Relaxed structures from a DFT study of self-trapped holes (a peroxide at charge +2) in amorphous In-Ga-Zn oxide (In:Ga:Zn = 5:1:6)

They can include metastable forms and reference structures, such as a clean host or a free molecule. Learned potentials proposed many of the starting structures, and made any amorphous part.

A periodic cell (Ga6In30O90Zn36, charge +2), relaxed in r2SCAN:
162
Lattice="12.7773 0 0 0 12.7773 0 0 0 12.7773" pbc="T T T"
O 12.531 4.023 0.017
In 1.967 4.652 0.043
O 1.138 6.591 0.048
Zn 5.165 8.675 0.075
O 7.61 0.119 0.271
O 9.585 3.52 0.336
Zn 4.318 12.03 0.369
In 1.111 8.628 0.529
Zn 9.008 11.523 0.494
In 8.485 5.219 0.651
O 7.643 7.068 0.7
O 4.35 4.115 0.842
O 9.214 9.732 0.915
Zn 5.09 2.337 1.132
O 10.399 6.007 1.274
O 2.611 12.621 1.323
Zn 12.11 12.602 1.386
O 9.899 1.289 1.607
In 11.311 3.266 1.595
In 1.99 1.92 1.844
O 6.851 2.257 1.767
In 11.038 9.252 1.828
O 12.497 10.767 1.757
O 10.187 12.603 1.808
O 5.513 8.792 1.974
O 5.428 11.965 2.044
Zn 6.936 0.387 2.134
O 12.684 1.614 2.138
O 1.988 4.181 2.123
In 6.4 6.928 2.406
O 1.918 8.913 2.401
Ga 3.752 4.747 2.523
O 7.517 5.037 2.565
O 4.397 6.418 2.607
O 3.886 1.86 2.769
O 12.225 7.651 2.779
Zn 3.718 8.312 2.793
Ga 11.112 6.192 2.98
Zn 1.168 10.671 3.035
Zn 5.916 10.32 3.091
O 11.851 4.508 3.153
Zn 7.422 3.21 3.264
In 3.703 12.37 3.291
Zn 9.76 1.246 3.664
O 10.157 9.68 3.732
O 8.082 0.196 3.811
Zn 0.884 4.296 3.806
O 4.05 10.322 3.833
O 9.269 3.091 4.012
Zn 8.96 11.238 4.009
O 1.598 12.412 4.011
Zn 0.075 1.022 4.077
O 3.849 4.212 4.279
Zn 8.337 5.502 4.298
O 9.901 6.644 4.283
O 7.18 7.171 4.32
Zn 8.691 8.432 4.341
O 7.368 10.111 4.33
O 1.289 2.493 4.449
In 0.911 7.832 4.382
Ga 4.482 2.452 4.545
O 3.092 7.689 4.674
O 4.966 0.523 4.759
O 11.156 0.572 4.811
O 0.622 9.958 4.803
O 6.31 2.824 4.895
O 1.272 5.753 5.041
In 7.002 0.85 5.507
In 11.341 9.778 5.518
In 3.414 5.792 5.673
In 3.727 9.404 5.689
O 12.101 7.895 5.902
In 9.803 3.365 5.988
O 9.509 11.094 5.969
In 1.244 11.642 6.034
Ga 1.931 2.332 6.148
Zn 10.654 6.645 6.143
O 3.743 2.289 6.311
O 8.272 4.958 6.256
O 5.47 5.602 6.407
In 6.84 7.107 6.429
O 8.543 8.376 6.429
O 11.195 4.78 6.483
In 7.466 10.27 6.485
O 3.186 11.227 6.452
Zn 4.366 12.705 6.495
Zn 6.642 3.842 6.58
Zn 0.263 5.295 6.647
O 5.558 8.847 6.731
O 6.455 12.086 6.847
In 10.583 12.673 6.774
O 8.104 2.075 6.861
O 12.135 11.217 6.949
O 1.23 0.811 7.024
O 1.027 3.531 7.216
O 2.656 8.271 7.288
O 10.707 1.969 7.37
O 3.189 5.083 7.649
O 10.228 6.829 8.087
In 12.516 2.295 8.226
Zn 8.901 5.387 8.151
Zn 4.393 2.42 8.271
Zn 4.955 5.299 8.344
O 4.333 0.446 8.383
O 0.696 6.16 8.422
O 5.946 3.59 8.521
In 4.38 8.456 8.51
O 7.47 6.717 8.639
Ga 1.408 7.893 8.606
O 7.867 10.084 8.566
In 8.89 8.281 8.7
Zn 12.66 10.436 8.729
Zn 5.728 11.898 8.684
In 8.916 1.832 8.83
O 9.733 12.719 8.783
O 1.673 11.027 8.886
In 2.229 0.263 8.981
In 1.884 4.409 9.123
Zn 11.753 6.637 9.249
O 9.002 3.872 9.319
O 12.559 8.525 9.298
O 4.698 10.321 9.321
O 2.825 2.404 9.494
O 4.906 6.758 9.578
O 0.251 0.918 9.687
O 12.703 3.679 9.832
O 2.637 8.309 9.979
O 11.249 10.801 9.987
In 8.977 11.101 9.989
Zn 7.1 3.781 10.151
O 6.828 11.939 10.36
Zn 10.691 4.031 10.47
Zn 6.641 6.857 10.49
In 2.875 10.402 10.568
In 11.417 12.743 10.615
O 7.611 1.898 10.726
O 9.406 8.972 10.675
O 10.906 5.891 10.819
Zn 5.982 10.221 10.809
O 10.681 2.077 10.901
O 2.729 4.987 10.929
Zn 3.337 6.803 10.938
Zn 11.404 9.141 10.986
O 2.75 12.569 11.037
Zn 3.363 1.676 11.275
O 6.668 8.577 11.42
In 0.174 2.336 11.484
O 6.919 5.108 11.538
Ga 6.577 0.54 11.553
O 9.625 12.34 11.608
O 1.426 10.201 12.059
O 4.484 10.402 12.135
O 12.614 0.365 12.349
O 4.977 1.107 12.282
In 9.109 1.635 12.344
Zn 8.38 8.541 12.406
O 2.05 2.467 12.525
Zn 5.29 5.389 12.542
O 4.315 6.995 12.547
Zn 1.494 12.072 12.534
In 11.878 6.2 12.594
O 11.81 8.409 12.72

A periodic cell (Ga6In30O90Zn36, charge +2), relaxed in HSE06:
162
Lattice="12.7773 0 0 0 12.7773 0 0 0 12.7773" pbc="T T T"
In 1.935 4.655 0.036
O 1.117 6.587 0.071
Zn 5.181 8.666 0.081
O 7.634 0.139 0.272
O 9.573 3.525 0.372
Zn 4.335 12.026 0.376
In 1.109 8.619 0.53
Zn 9.038 11.536 0.479
In 8.495 5.226 0.69
O 7.634 7.054 0.716
O 4.362 4.101 0.849
O 9.242 9.742 0.904
Zn 5.095 2.325 1.136
O 10.401 6.035 1.258
O 2.623 12.629 1.325
Zn 12.122 12.607 1.381
O 9.916 1.284 1.609
In 11.331 3.268 1.569
In 1.999 1.918 1.82
O 6.837 2.246 1.805
In 11.048 9.263 1.833
O 12.495 10.771 1.767
O 10.2 12.634 1.787
O 5.506 8.776 1.989
Zn 6.947 0.38 2.141
O 12.701 1.626 2.125
O 1.993 4.175 2.105
O 5.43 11.965 2.06
In 6.397 6.922 2.421
O 1.912 8.893 2.391
Ga 3.752 4.736 2.515
O 7.521 5.039 2.584
O 4.404 6.402 2.595
O 3.866 1.856 2.781
O 12.214 7.661 2.791
Zn 3.705 8.285 2.794
Ga 11.107 6.2 2.967
Zn 1.173 10.653 3.034
O 11.846 4.517 3.113
Zn 5.896 10.308 3.107
Zn 7.422 3.211 3.283
In 3.705 12.375 3.291
Zn 9.757 1.258 3.674
O 10.163 9.682 3.735
O 8.085 0.197 3.832
Zn 0.875 4.295 3.789
O 4.034 10.33 3.845
Zn 8.96 11.236 4.035
O 1.601 12.409 4.007
Zn 0.077 1.031 4.067
O 9.26 3.088 4.05
O 3.846 4.215 4.271
Zn 8.337 5.513 4.32
O 9.899 6.647 4.272
O 7.172 7.174 4.325
O 7.365 10.117 4.345
In 0.896 7.824 4.39
Zn 8.689 8.436 4.356
O 1.264 2.505 4.472
Ga 4.468 2.45 4.552
O 3.073 7.676 4.684
O 4.952 0.522 4.769
O 11.159 0.558 4.806
O 0.629 9.95 4.802
O 6.294 2.815 4.913
O 1.259 5.75 5.037
In 6.99 0.851 5.509
In 11.355 9.789 5.503
In 3.395 5.775 5.668
In 3.704 9.392 5.683
O 12.086 7.91 5.888
In 9.794 3.364 6.01
O 9.527 11.087 5.982
In 1.243 11.649 6.012
Zn 10.652 6.648 6.138
Ga 1.918 2.328 6.156
O 3.724 2.306 6.305
O 8.264 4.94 6.266
O 5.452 5.628 6.4
In 6.803 7.137 6.425
O 8.505 8.38 6.436
O 11.183 4.784 6.47
In 7.474 10.281 6.488
O 3.161 11.203 6.45
Zn 4.366 12.658 6.491
Zn 6.616 3.864 6.574
Zn 0.258 5.274 6.651
O 5.528 8.857 6.731
O 6.454 12.084 6.843
In 10.595 12.673 6.765
O 8.118 2.041 6.858
O 12.147 11.222 6.932
O 1.236 0.801 7.029
O 1.015 3.515 7.232
O 2.645 8.281 7.298
O 10.725 1.964 7.362
O 3.173 5.076 7.639
O 10.207 6.846 8.083
In 12.522 2.271 8.232
Zn 8.884 5.398 8.151
Zn 4.38 2.412 8.255
Zn 4.939 5.305 8.332
O 4.324 0.437 8.367
O 0.696 6.157 8.423
O 5.934 3.595 8.514
In 4.357 8.472 8.505
O 7.46 6.729 8.636
Ga 1.407 7.886 8.614
O 7.896 10.102 8.554
In 8.867 8.284 8.7
Zn 12.671 10.447 8.724
Zn 5.725 11.901 8.694
In 8.913 1.825 8.809
O 9.748 12.732 8.773
O 1.683 11.033 8.92
In 2.233 0.257 8.987
In 1.876 4.402 9.119
Zn 11.744 6.655 9.226
O 9.022 3.855 9.301
O 12.562 8.533 9.287
O 4.702 10.312 9.333
O 2.827 2.399 9.494
O 4.896 6.776 9.55
O 0.251 0.908 9.689
O 12.709 3.653 9.825
O 2.632 8.311 9.98
O 11.265 10.823 9.992
In 9.004 11.11 9.968
Zn 7.111 3.777 10.142
O 6.838 11.942 10.362
Zn 10.715 4.028 10.45
Zn 6.617 6.859 10.491
In 2.884 10.397 10.578
In 11.425 12.749 10.633
O 7.638 1.897 10.723
O 9.408 8.986 10.653
O 10.935 5.889 10.809
Zn 5.986 10.225 10.818
O 2.683 4.997 10.927
Zn 3.345 6.797 10.925
O 10.715 2.081 10.954
Zn 11.4 9.147 10.975
O 2.765 12.566 11.034
Zn 3.37 1.669 11.277
O 6.685 8.582 11.425
In 0.183 2.329 11.478
O 6.909 5.107 11.522
Ga 6.604 0.544 11.552
O 9.623 12.35 11.586
O 1.468 10.187 12.084
O 4.495 10.399 12.139
O 12.636 0.358 12.345
O 5 1.103 12.274
In 9.124 1.648 12.349
Zn 8.385 8.541 12.419
O 2.048 2.472 12.517
Zn 5.291 5.372 12.547
O 4.336 6.989 12.523
Zn 1.514 12.065 12.528
In 11.871 6.216 12.583
O 11.82 8.421 12.719
O 12.53 4.021 12.775

A periodic cell (Ga6In30O90Zn36, charge +1, net moment 1 μB), relaxed in HSE06:
162
Lattice="12.7773 0 0 0 12.7773 0 0 0 12.7773" pbc="T T T"
O 1.114 6.526 0.005
O 12.544 4.015 0.095
In 1.984 4.619 0.054
Zn 5.158 8.634 0.095
O 7.698 0.144 0.297
Zn 4.292 12.015 0.36
In 1.138 8.521 0.508
Zn 9.088 11.507 0.549
In 8.421 5.163 0.733
O 7.709 7.037 0.768
O 9.235 9.662 0.843
O 4.357 4.103 0.863
Zn 5.116 2.337 1.11
Zn 11.75 0.143 1.41
O 10.248 1.73 1.429
O 10.487 5.592 1.371
O 2.611 12.59 1.359
O 6.866 2.268 1.76
In 11.432 3.381 1.756
In 11.026 9.278 1.829
O 12.293 10.975 1.804
In 2.037 1.895 1.85
O 5.524 8.769 1.99
O 5.413 11.953 2.035
Zn 6.904 0.385 2.109
O 2.028 4.189 2.142
O 0.021 1.67 2.241
O 10.135 12.014 2.26
In 6.394 6.909 2.435
O 1.871 9.001 2.356
Ga 3.788 4.747 2.533
O 7.464 5.012 2.603
O 4.39 6.432 2.639
O 3.91 1.846 2.781
O 12.243 7.615 2.756
Zn 3.686 8.35 2.786
Ga 11.166 6.153 3.046
Zn 1.055 10.742 3.009
Zn 5.935 10.317 3.086
Zn 7.421 3.163 3.297
O 11.974 4.535 3.346
In 3.696 12.348 3.298
Zn 9.749 1.27 3.356
O 8.078 0.241 3.721
O 10.206 9.512 3.758
O 4.063 10.313 3.822
Zn 9.058 11.218 3.834
O 9.299 3.149 3.902
Zn 1.022 4.282 3.885
O 1.568 12.425 4.039
Zn 0.084 1.12 4.152
O 3.914 4.209 4.29
Zn 8.376 5.411 4.343
O 9.913 6.582 4.296
O 7.208 7.125 4.339
Zn 8.719 8.376 4.337
O 7.434 10.142 4.282
In 0.878 7.842 4.421
Ga 4.483 2.417 4.57
O 1.385 2.502 4.565
O 3.048 7.711 4.658
O 4.96 0.487 4.765
O 0.589 9.972 4.782
O 11.072 1.027 4.878
O 6.33 2.756 4.949
O 1.319 5.773 5.109
In 7.044 0.775 5.458
In 11.336 9.802 5.532
In 3.419 5.802 5.67
In 3.684 9.414 5.66
In 10.023 3.167 5.84
O 9.574 11.164 5.837
O 12.088 7.916 5.909
In 1.219 11.662 6.043
Zn 10.725 6.567 6.133
O 8.353 4.692 6.22
Ga 1.978 2.294 6.261
O 3.794 2.279 6.341
O 11.263 4.713 6.426
O 5.474 5.674 6.372
In 6.773 7.237 6.412
O 8.532 8.409 6.408
In 7.608 10.347 6.424
O 3.149 11.207 6.438
Zn 6.557 3.956 6.488
Zn 4.382 12.646 6.51
In 10.462 0.043 6.723
O 8.539 1.543 6.696
Zn 0.323 5.217 6.704
O 5.474 8.878 6.719
O 6.447 12.037 6.826
O 12.091 11.292 6.92
O 1.32 0.763 7.091
O 1.097 3.496 7.327
O 2.567 8.314 7.272
O 10.825 2.043 7.524
O 3.217 5.12 7.654
Zn 8.864 5.327 8.028
O 10.209 6.762 8.06
Zn 4.473 2.345 8.28
Zn 4.992 5.31 8.336
O 4.364 0.377 8.403
In 12.555 2.393 8.43
O 5.973 3.581 8.418
O 0.719 6.134 8.466
O 7.451 6.737 8.53
In 4.275 8.517 8.473
O 8.011 10.119 8.496
Ga 1.339 7.895 8.592
In 8.909 8.255 8.653
Zn 12.618 10.47 8.71
Zn 5.775 11.838 8.697
In 9.012 1.815 8.824
O 9.823 12.7 8.831
O 1.648 11.027 8.949
In 2.253 0.245 9.027
In 2.018 4.395 9.19
Zn 11.739 6.548 9.234
O 12.485 8.517 9.246
O 8.91 3.845 9.255
O 4.671 10.311 9.36
O 2.941 2.375 9.525
O 4.846 6.833 9.495
O 0.307 0.92 9.765
O 0.171 3.719 9.984
O 2.554 8.334 9.972
In 9.04 11.083 10.01
O 11.292 10.792 10.071
Zn 7.092 3.71 10.164
Zn 6.588 6.863 10.391
O 6.87 11.853 10.404
O 7.628 1.814 10.643
O 9.406 8.929 10.626
In 2.826 10.399 10.624
In 11.436 12.754 10.62
Zn 10.256 4.089 10.742
O 10.914 5.889 10.838
Zn 5.943 10.185 10.848
O 10.725 2.085 10.864
Zn 3.314 6.86 10.906
O 2.913 4.97 11.003
Zn 11.401 9.078 10.986
O 2.722 12.539 11.114
Zn 3.374 1.637 11.314
O 6.653 5.138 11.346
O 6.651 8.53 11.424
Ga 6.655 0.502 11.556
In 0.129 2.35 11.562
O 9.675 12.324 11.657
O 1.398 10.171 12.139
O 4.449 10.362 12.156
O 5.035 1.061 12.278
O 12.566 0.387 12.416
In 9.173 1.662 12.38
O 9.17 3.736 12.367
Zn 5.07 5.346 12.366
Zn 8.37 8.486 12.375
O 2.061 2.456 12.555
In 11.855 6.133 12.616
O 4.194 7.027 12.575
Zn 1.401 12.055 12.616
O 11.806 8.345 12.762

A periodic cell (Ga6In30O90Zn36, charge +1, net moment 1 μB), relaxed in HSE06:
162
Lattice="12.7773 0 0 0 12.7773 0 0 0 12.7773" pbc="T T T"
O 1.092 6.551 0.026
O 12.539 4.016 0.101
In 1.921 4.632 0.059
Zn 5.136 8.61 0.105
Zn 4.221 11.997 0.326
O 7.659 0.393 0.361
In 1.055 8.548 0.604
Zn 9.149 11.65 0.647
In 8.461 5.186 0.723
O 7.768 7.063 0.82
O 9.239 9.766 0.822
O 4.464 4.057 0.899
Zn 5.033 2.242 1.069
O 10.206 1.867 1.365
O 10.497 5.577 1.364
O 2.591 12.572 1.375
Zn 11.763 12.773 1.491
O 6.859 2.243 1.704
O 12.532 10.874 1.675
In 11.466 3.38 1.806
In 11.041 9.401 1.814
In 2.011 1.867 1.86
O 5.521 8.739 1.999
O 5.391 11.935 2.002
O 2.054 4.163 2.129
Zn 6.886 0.295 2.192
O 12.775 1.62 2.265
O 10.058 12.143 2.305
In 6.406 6.874 2.417
O 1.906 8.908 2.433
Ga 3.82 4.698 2.528
O 7.478 4.917 2.582
O 4.422 6.38 2.647
O 12.253 7.652 2.72
O 3.925 1.833 2.758
Zn 3.711 8.274 2.791
Ga 11.188 6.191 3.018
Zn 1.107 10.72 3.032
Zn 5.926 10.289 3.086
Zn 9.793 1.169 3.28
Zn 7.541 3.093 3.322
O 12.028 4.588 3.338
In 3.688 12.338 3.307
O 10.225 9.531 3.747
O 7.991 0.318 3.766
O 4.073 10.323 3.831
Zn 9.075 11.258 3.798
O 9.387 3.086 3.861
Zn 1.064 4.286 3.892
O 1.585 12.425 4.074
Zn 0.094 1.108 4.185
O 3.895 4.184 4.298
Zn 8.387 5.419 4.325
O 9.919 6.59 4.264
O 7.225 7.115 4.311
Zn 8.728 8.395 4.31
O 7.451 10.165 4.255
In 0.911 7.844 4.384
Ga 4.477 2.407 4.575
O 1.403 2.498 4.572
O 3.096 7.689 4.675
O 4.937 0.491 4.775
O 0.615 9.974 4.804
O 11.086 1.035 4.914
O 6.338 2.759 4.895
O 1.338 5.777 5.115
In 7.018 0.787 5.514
In 11.351 9.797 5.521
In 3.429 5.792 5.683
In 3.682 9.414 5.658
In 10.07 3.121 5.812
O 9.574 11.178 5.822
O 12.102 7.904 5.869
Zn 10.743 6.556 6.096
In 1.226 11.651 6.077
O 8.367 4.663 6.168
Ga 1.984 2.292 6.278
O 3.803 2.272 6.357
O 11.267 4.702 6.41
O 5.485 5.67 6.361
In 6.764 7.251 6.388
O 8.52 8.424 6.383
In 7.618 10.366 6.405
Zn 6.566 3.955 6.466
O 3.158 11.2 6.463
Zn 4.365 12.656 6.531
In 10.476 0.029 6.74
O 8.536 1.558 6.705
Zn 0.326 5.212 6.698
O 5.471 8.882 6.715
O 6.432 12.034 6.847
O 12.086 11.277 6.936
O 1.323 0.763 7.114
O 1.097 3.493 7.338
O 2.556 8.325 7.264
O 10.838 2.029 7.538
O 3.233 5.107 7.671
Zn 8.866 5.333 7.968
O 10.204 6.777 8.021
Zn 4.479 2.349 8.302
Zn 5.017 5.313 8.34
O 4.361 0.376 8.431
O 5.987 3.577 8.392
In 12.566 2.38 8.454
O 0.718 6.138 8.46
O 7.445 6.738 8.502
In 4.265 8.52 8.466
O 8 10.131 8.487
Ga 1.329 7.904 8.58
In 8.895 8.261 8.633
Zn 12.595 10.487 8.742
Zn 5.764 11.822 8.715
In 9.005 1.822 8.803
O 9.812 12.698 8.851
O 1.636 11.023 8.952
In 2.246 0.234 9.057
O 8.923 3.86 9.204
In 2.022 4.401 9.204
Zn 11.73 6.577 9.201
O 12.47 8.533 9.231
O 4.668 10.303 9.377
O 2.933 2.371 9.534
O 4.836 6.842 9.492
O 0.292 0.902 9.797
O 0.188 3.708 10.008
O 2.547 8.326 9.956
In 9.012 11.078 10.027
O 11.271 10.806 10.119
Zn 7.131 3.748 10.158
Zn 6.577 6.887 10.383
O 6.854 11.854 10.455
O 7.618 1.831 10.597
O 9.384 8.934 10.612
In 2.807 10.381 10.633
Zn 10.268 4.13 10.673
In 11.389 12.767 10.652
O 10.73 2.114 10.832
O 10.929 5.915 10.812
Zn 3.296 6.875 10.924
Zn 5.926 10.178 10.877
O 2.916 4.968 11.037
Zn 11.379 9.07 10.991
O 2.691 12.512 11.16
Zn 3.324 1.619 11.318
O 6.601 5.16 11.302
Ga 6.647 0.555 11.535
O 6.655 8.529 11.453
In 0.117 2.329 11.59
O 9.565 12.377 11.674
O 1.401 10.108 12.132
O 9.045 3.818 12.207
O 4.429 10.332 12.167
O 5.008 1.05 12.256
In 9.205 1.761 12.334
Zn 5.017 5.296 12.322
Zn 8.371 8.542 12.408
O 12.509 0.368 12.452
O 2.052 2.455 12.577
In 11.843 6.149 12.604
O 4.191 6.997 12.586
Zn 1.303 11.956 12.69
O 11.753 8.343 12.761
